Relaxed surfaces of LaGd3 (P63/mmc)

Miller indices refer to the conventional cell with roughly a = 7.4 Å, c = 6.0 Å. A slab's termination, or an adsorbate's site, needn't be the most stable one. Unless it was free, the lattice is the bulk crystal's, which may come from another functional.

A (0001) slab (12 Gd and 4 La atoms, net moment 93.5 μB), relaxed in RPBE:
16
Lattice="7.5063 0 0 -3.7532 6.5007 0 0 0 24.6386" pbc="T T F"
La 3.753 2.167 7.844
Gd 0 2.152 7.95
Gd -1.89 5.425 7.95
Gd 1.89 5.425 7.95
Gd 1.862 1.075 10.768
Gd 5.644 1.075 10.768
La 0 4.334 10.819
Gd 3.753 4.35 10.768
La 3.753 2.167 13.82
Gd 0 2.15 13.871
Gd -1.891 5.425 13.871
Gd 1.891 5.425 13.871
Gd 1.863 1.076 16.688
Gd 5.643 1.076 16.688
Gd 3.753 4.349 16.688
La 0 4.334 16.795

A (0001) slab with N added as an adsorbate (12 Gd, 4 La and 1 N atoms, net moment 94.6 μB), relaxed in RPBE with the first 8 atoms held:
17
Lattice="7.5063 0 0 -3.7532 6.5007 0 0 0 24.6386" pbc="T T F"
La 3.753 2.167 6.594
Gd 0 2.152 6.7
Gd -1.89 5.425 6.7
Gd 1.89 5.425 6.7
Gd 1.862 1.075 9.518
Gd 5.644 1.075 9.518
Gd 3.753 4.35 9.518
La 0 4.334 9.569
La 3.753 2.139 12.505
Gd -1.871 5.434 12.576
Gd 1.871 5.434 12.576
Gd 0 2.153 12.821
Gd 3.753 4.319 15.31
N 0 2.137 15.363
Gd 1.873 1.033 15.533
Gd 5.633 1.033 15.533
La 0 4.323 15.747

A (0001) slab with H added as an adsorbate (12 Gd, 1 H and 4 La atoms, net moment 94.3 μB), relaxed in RPBE with the first 8 atoms held:
17
Lattice="7.5063 0 0 -3.7532 6.5007 0 0 0 24.6386" pbc="T T F"
La 3.753 2.167 6.594
Gd 0 2.152 6.7
Gd -1.89 5.425 6.7
Gd 1.89 5.425 6.7
Gd 1.862 1.075 9.518
Gd 5.644 1.075 9.518
Gd 3.753 4.35 9.518
La 0 4.334 9.569
Gd 0 2.123 12.597
La 3.753 2.165 12.612
Gd -1.914 5.437 12.597
Gd 1.914 5.437 12.597
La 0 4.332 15.447
Gd 1.771 1.02 15.501
Gd 5.735 1.02 15.501
Gd 3.753 4.453 15.501
H 3.753 6.498 16.56

A (0001) slab with H added as an adsorbate (12 Gd, 1 H and 4 La atoms, net moment 94.4 μB), relaxed in RPBE with the first 8 atoms held:
17
Lattice="7.5063 0 0 -3.7532 6.5007 0 0 0 24.6386" pbc="T T F"
La 3.753 2.167 6.594
Gd 0 2.152 6.7
Gd -1.89 5.425 6.7
Gd 1.89 5.425 6.7
Gd 1.862 1.075 9.518
Gd 5.644 1.075 9.518
Gd 3.753 4.35 9.518
La 0 4.334 9.569
Gd 0 2.161 12.635
La 3.753 2.191 12.568
Gd -1.877 5.46 12.611
Gd 1.877 5.46 12.611
Gd 3.753 4.376 15.398
Gd 1.94 1.039 15.509
Gd 5.567 1.039 15.509
La 0 4.415 15.592
H 3.753 0.116 16.606

A (0001) slab with H added as an adsorbate (12 Gd, 1 H and 4 La atoms, net moment 94 μB), relaxed in RPBE with the first 8 atoms held:
17
Lattice="7.5063 0 0 -3.7532 6.5007 0 0 0 24.6386" pbc="T T F"
La 3.753 2.167 6.594
Gd 0 2.152 6.7
Gd -1.89 5.425 6.7
Gd 1.89 5.425 6.7
Gd 1.862 1.075 9.518
Gd 5.644 1.075 9.518
Gd 3.753 4.35 9.518
La 0 4.334 9.569
Gd -0.033 2.132 12.614
La 3.736 2.159 12.582
Gd -1.927 5.414 12.614
Gd 1.881 5.422 12.595
Gd 1.856 1.078 15.403
Gd 5.644 0.956 15.522
Gd 3.642 4.42 15.523
La 0.093 4.394 15.581
H 1.954 5.471 16.686

A (0001) slab with OH added as an adsorbate (12 Gd, 1 H, 4 La and 1 O atoms, net moment 94.3 μB), relaxed in RPBE with the first 8 atoms held:
18
Lattice="7.5063 0 0 -3.7532 6.5007 0 0 0 24.6386" pbc="T T F"
La 3.753 2.167 6.594
Gd 0 2.152 6.7
Gd -1.89 5.425 6.7
Gd 1.89 5.425 6.7
Gd 1.862 1.075 9.518
Gd 5.644 1.075 9.518
Gd 3.753 4.35 9.518
La 0 4.334 9.569
Gd 0 2.113 12.615
La 3.753 2.167 12.569
Gd -1.923 5.444 12.615
Gd 1.923 5.444 12.615
La 0 4.334 15.409
Gd 1.834 1.059 15.521
Gd 5.673 1.059 15.521
Gd 3.753 4.383 15.521
O 0 0 16.734
H 0 0 17.707

A (0001) slab with OH added as an adsorbate (12 Gd, 1 H, 4 La and 1 O atoms, net moment 94.7 μB), relaxed in RPBE with the first 8 atoms held:
18
Lattice="7.5063 0 0 -3.7532 6.5007 0 0 0 24.6386" pbc="T T F"
La 3.753 2.167 6.594
Gd 0 2.152 6.7
Gd -1.89 5.425 6.7
Gd 1.89 5.425 6.7
Gd 1.862 1.075 9.518
Gd 5.644 1.075 9.518
Gd 3.753 4.35 9.518
La 0 4.334 9.569
Gd -0.04 2.154 12.622
La 3.752 2.167 12.572
Gd -1.908 5.389 12.622
Gd 1.894 5.428 12.609
Gd 1.854 1.071 15.351
Gd 5.628 1.115 15.532
Gd 3.779 4.318 15.531
La -0.012 4.328 15.599
O 5.5 3.176 16.795
H 5.42 3.13 17.764

A (0001) slab with OH added as an adsorbate (12 Gd, 1 H, 4 La and 1 O atoms, net moment 94.2 μB), relaxed in RPBE with the first 8 atoms held:
18
Lattice="7.5063 0 0 -3.7532 6.5007 0 0 0 24.6386" pbc="T T F"
La 3.753 2.167 6.594
Gd 0 2.152 6.7
Gd -1.89 5.425 6.7
Gd 1.89 5.425 6.7
Gd 1.862 1.075 9.518
Gd 5.644 1.075 9.518
Gd 3.753 4.35 9.518
La 0 4.334 9.569
Gd -0.032 2.136 12.602
La 3.752 2.166 12.568
Gd -1.919 5.404 12.602
Gd 1.889 5.424 12.628
Gd 1.886 1.089 15.346
Gd 5.638 1.021 15.555
La 0.051 4.364 15.593
Gd 3.706 4.373 15.555
O 2.051 5.517 16.886
H 2.109 5.55 17.857

A (0001) slab (12 Gd and 4 La atoms, net moment 102.5 μB), relaxed in r2SCAN+rVV10:
16
Lattice="7.3512 0 0 -3.6756 6.3663 0 0 0 24.5109" pbc="T T F"
Gd 1.808 1.044 7.896
Gd 5.543 1.044 7.896
La 0 4.244 7.877
Gd 3.676 4.279 7.896
Gd 0 2.053 10.752
La 3.676 2.122 10.798
Gd -1.897 5.34 10.752
Gd 1.897 5.34 10.752
La 0 4.244 13.713
Gd 1.778 1.027 13.759
Gd 5.573 1.027 13.759
Gd 3.676 4.313 13.759
Gd 0 2.088 16.615
La 3.676 2.122 16.634
Gd -1.868 5.323 16.615
Gd 1.868 5.323 16.615

A (20-21) slab (24 Gd and 8 La atoms, net moment 201.4 μB), relaxed in r2SCAN+rVV10:
32
Lattice="7.3512 0 0 3.6756 13.4324 0 0 0 24.607" pbc="T T F"
La 3.676 0.249 7.887
Gd 7.351 0.337 7.938
Gd 5.548 6.951 7.954
Gd 9.154 6.951 7.954
La 3.676 10.071 8.269
Gd 1.806 3.312 8.38
Gd 5.545 3.312 8.38
Gd 7.351 9.969 8.378
Gd 7.351 5.524 10.644
La 3.676 5.507 10.714
Gd 5.55 12.218 10.675
Gd 9.153 12.218 10.675
Gd 5.566 8.636 11.053
Gd 9.137 8.636 11.053
Gd 3.676 1.894 11.163
La 7.351 1.942 11.193
La 3.676 10.663 13.414
Gd 7.351 10.711 13.444
Gd 1.89 3.97 13.554
Gd 5.461 3.97 13.554
Gd 1.874 0.387 13.932
Gd 5.477 0.387 13.932
La 7.351 7.098 13.893
Gd 3.676 7.081 13.963
Gd 3.676 2.636 16.229
Gd 5.482 9.293 16.227
Gd 9.221 9.293 16.227
La 7.351 2.534 16.338
Gd 1.873 5.654 16.653
Gd 5.478 5.654 16.653
Gd 3.676 12.268 16.669
La 7.351 12.356 16.72

A (10-10) slab (12 Gd and 4 La atoms, net moment 99.6 μB), relaxed in r2SCAN+rVV10:
16
Lattice="5.9139 0 0 0 7.3512 0 0 0 26.2506" pbc="T T F"
La 4.435 0 7.915
Gd 4.435 3.676 8.023
Gd 1.478 1.867 8.945
Gd 1.478 5.484 8.945
Gd 4.435 1.882 11.004
Gd 4.435 5.469 11.004
Gd 1.478 3.676 11.993
La 1.478 0 12.058
La 4.435 3.676 14.193
Gd 4.435 0 14.257
Gd 1.478 1.793 15.246
Gd 1.478 5.558 15.246
Gd 4.435 1.809 17.305
Gd 4.435 5.543 17.305
Gd 1.478 0 18.227
La 1.478 3.676 18.335

A (30-31) slab (36 Gd and 12 La atoms, net moment 300.2 μB), relaxed in r2SCAN+rVV10:
48
Lattice="7.3512 0 0 3.6756 18.8494 0 0 0 26.6258" pbc="T T F"
La 7.351 2.562 7.894
Gd 3.676 2.519 7.99
Gd 5.537 18.375 7.987
Gd 9.165 18.375 7.987
La 3.676 11.811 8.848
Gd 7.351 11.887 8.884
Gd 5.544 14.88 8.918
Gd 9.158 14.88 8.918
La 7.351 8.282 9.679
Gd 1.879 5.11 9.823
Gd 5.473 5.11 9.823
Gd 3.676 8.256 9.818
Gd 1.888 1.637 10.837
Gd 5.463 1.637 10.837
La 3.676 17.383 10.923
Gd 7.351 17.39 10.851
Gd 5.482 10.743 11.792
Gd 9.221 10.743 11.792
Gd 3.676 13.889 11.891
La 7.351 13.936 11.903
Gd 3.676 4.117 12.737
Gd 1.885 7.263 12.658
Gd 5.466 7.263 12.658
La 7.351 4.1 12.778
La 3.676 0.582 13.848
Gd 7.351 0.566 13.889
Gd 5.466 16.268 13.967
Gd 9.237 16.268 13.967
Gd 3.676 9.643 14.735
La 7.351 9.596 14.723
Gd 5.482 12.789 14.833
Gd 9.221 12.789 14.833
La 3.676 6.148 15.703
Gd 1.787 3.045 15.789
Gd 5.564 3.045 15.789
Gd 7.351 6.141 15.774
Gd 3.676 15.275 16.808
Gd 5.473 18.422 16.802
Gd 9.23 18.422 16.802
La 7.351 15.249 16.946
Gd 1.807 8.651 17.708
Gd 5.544 8.651 17.708
Gd 7.351 11.645 17.742
La 3.676 11.721 17.778
Gd 7.351 2.163 18.636
Gd 1.814 5.156 18.639
Gd 5.537 5.156 18.639
La 3.676 2.12 18.732

A (30-32) slab (36 Gd and 12 La atoms, net moment 301 μB), relaxed in r2SCAN+rVV10 with the first 16 atoms held:
48
Lattice="7.3512 0 0 0 21.8378 0 0 0 25.1854" pbc="T T F"
La 0 1.129 11.31
Gd 0 4.799 11.268
La 3.676 4.769 11.31
Gd 3.676 1.099 11.352
Gd 1.793 7.805 12.151
Gd 5.558 7.805 12.151
Gd 1.793 11.414 12.193
Gd 5.558 11.414 12.193
La 3.676 14.45 13.034
La 0 18.09 13.034
Gd 3.676 18.12 12.992
Gd 0 14.42 13.076
Gd 1.883 2.897 13.917
Gd 5.469 2.897 13.917
Gd 1.883 21.126 13.875
Gd 5.469 21.126 13.875
La 3.676 21.657 7.897
La 0 17.916 8.03
Gd 0 21.692 7.975
Gd 3.676 17.92 8.128
Gd 1.828 2.846 8.731
Gd 5.523 2.846 8.731
Gd 1.806 6.578 8.817
Gd 5.546 6.578 8.817
Gd 0 9.523 9.65
La 3.676 9.621 9.56
La 0 13.342 9.592
Gd 3.676 13.349 9.609
Gd 1.902 16.291 10.503
Gd 5.449 16.291 10.503
Gd 1.867 19.902 10.477
Gd 5.485 19.902 10.477
La 0 5.928 14.653
Gd 0 9.623 14.673
La 3.676 9.591 14.704
Gd 3.676 5.908 14.764
Gd 1.796 12.56 15.567
Gd 5.555 12.56 15.567
Gd 1.809 16.288 15.61
Gd 5.542 16.288 15.61
Gd 3.676 1.252 16.417
Gd 0 19.213 16.417
La 0 1.13 16.51
La 3.676 19.289 16.456
Gd 1.821 7.831 17.113
Gd 5.53 7.831 17.113
Gd 1.854 4.203 17.232
Gd 5.497 4.203 17.232

A (10-11) slab (18 Gd and 6 La atoms, net moment 150.4 μB), relaxed in r2SCAN+rVV10 with the first 8 atoms held:
24
Lattice="7.3512 0 0 3.6756 8.6893 0 0 0 27.212" pbc="T T F"
Gd 3.676 3.896 12.188
La 7.351 3.934 12.153
Gd 7.351 7.539 12.84
La 3.676 7.501 12.875
Gd 1.883 1.621 14.302
Gd 5.469 1.621 14.302
Gd 5.469 5.15 15.059
Gd 9.234 5.15 15.059
La 3.676 8.383 7.89
Gd 7.351 8.412 8.006
La 3.676 3.453 8.538
Gd 7.351 3.392 8.605
Gd 5.574 6.254 9.982
Gd 9.128 6.254 9.982
Gd 1.863 1.135 10.683
Gd 5.488 1.135 10.683
Gd 3.676 7.907 16.522
La 7.351 7.962 16.454
Gd 3.676 2.913 17.189
La 7.351 2.858 17.183
Gd 5.47 5.683 18.591
Gd 9.233 5.683 18.591
Gd 1.815 0.593 19.201
Gd 5.536 0.593 19.201

A (30-32) slab (36 Gd and 12 La atoms, net moment 300.8 μB), relaxed in r2SCAN+rVV10:
48
Lattice="7.3512 0 0 0 21.8378 0 0 0 25.9424" pbc="T T F"
Gd 1.918 19.931 7.92
Gd 5.433 19.931 7.92
La 0 1.099 8.64
Gd 3.676 1.002 8.706
La 3.676 4.766 8.685
Gd 0 4.829 8.775
Gd 1.806 7.728 9.585
Gd 5.545 7.728 9.585
Gd 1.818 11.401 9.652
Gd 5.533 11.401 9.652
La 3.676 14.444 10.334
Gd 0 14.33 10.447
La 0 18.142 10.427
Gd 3.676 18.193 10.371
Gd 1.858 2.905 11.242
Gd 5.493 2.905 11.242
Gd 1.905 21.143 11.203
Gd 5.446 21.143 11.203
Gd 0 9.626 12.087
Gd 3.676 5.911 12.153
La 0 5.974 12.174
La 3.676 9.552 12.178
Gd 1.799 12.619 12.961
Gd 5.553 12.619 12.961
Gd 1.799 16.209 12.982
Gd 5.553 16.209 12.982
La 0 1.016 13.768
Gd 3.676 1.079 13.789
La 3.676 19.276 13.764
Gd 0 19.202 13.855
Gd 1.858 4.085 14.701
Gd 5.493 4.085 14.701
Gd 1.905 7.685 14.74
Gd 5.446 7.685 14.74
La 0 10.686 15.515
Gd 0 14.498 15.495
Gd 3.676 10.635 15.572
La 3.676 14.384 15.609
Gd 1.818 17.427 16.29
Gd 5.533 17.427 16.29
Gd 1.806 21.1 16.357
Gd 5.545 21.1 16.357
Gd 0 2.161 17.168
Gd 3.676 5.988 17.236
La 3.676 2.224 17.257
La 0 5.891 17.302
Gd 1.918 8.897 18.022
Gd 5.433 8.897 18.022

A (11-20) slab (18 Gd and 6 La atoms, net moment 147.9 μB), relaxed in r2SCAN+rVV10:
24
Lattice="5.9139 0 0 0 12.7327 0 0 0 26.5773" pbc="T T F"
Gd 1.478 5.332 7.943
Gd 4.435 7.401 7.943
La 1.478 1.921 9.581
La 4.435 10.811 9.581
Gd 4.435 4.29 9.662
Gd 1.478 8.442 9.662
Gd 1.478 5.3 11.387
Gd 4.435 7.433 11.387
Gd 4.435 1.047 11.565
Gd 1.478 11.685 11.565
Gd 1.478 2.089 13.289
La 4.435 4.275 13.289
La 1.478 8.457 13.289
Gd 4.435 10.643 13.289
Gd 4.435 1.047 15.013
Gd 1.478 11.685 15.013
Gd 1.478 5.3 15.19
Gd 4.435 7.433 15.19
Gd 4.435 4.29 16.915
Gd 1.478 8.442 16.915
La 1.478 1.921 16.996
La 4.435 10.811 16.996
Gd 1.478 5.332 18.635
Gd 4.435 7.401 18.635
